Relaxed structures: V8Au

In V8Au, every Au atom was replaced by Ag, Cd or Hg. Each began in the structure of V8Au, and the atoms and the lattice relaxed within its symmetry.

V8Ag (I4/mmm), relaxed in PBEsol (VASP):
{"group": "I4/mmm", "cell": {"a": 8.895, "c": 3.046}, "sites": [["Ag", "2a", 0, 0, 0], ["V", "8h", 0.1757, 0.1757, 0.5], ["V", "8i", 0, 0.3356, 0]]}

V8Cd (I4/mmm), relaxed in PBEsol (VASP):
{"group": "I4/mmm", "cell": {"a": 9.009, "c": 3.047}, "sites": [["Cd", "2a", 0, 0, 0], ["V", "8h", 0.1785, 0.1785, 0.5], ["V", "8i", 0, 0.3383, 0]]}

V8Hg (I4/mmm), relaxed in PBEsol (VASP):
{"group": "I4/mmm", "cell": {"a": 8.959, "c": 3.077}, "sites": [["Hg", "2a", 0, 0, 0], ["V", "8h", 0.1774, 0.1774, 0.5], ["V", "8i", 0, 0.3376, 0]]}
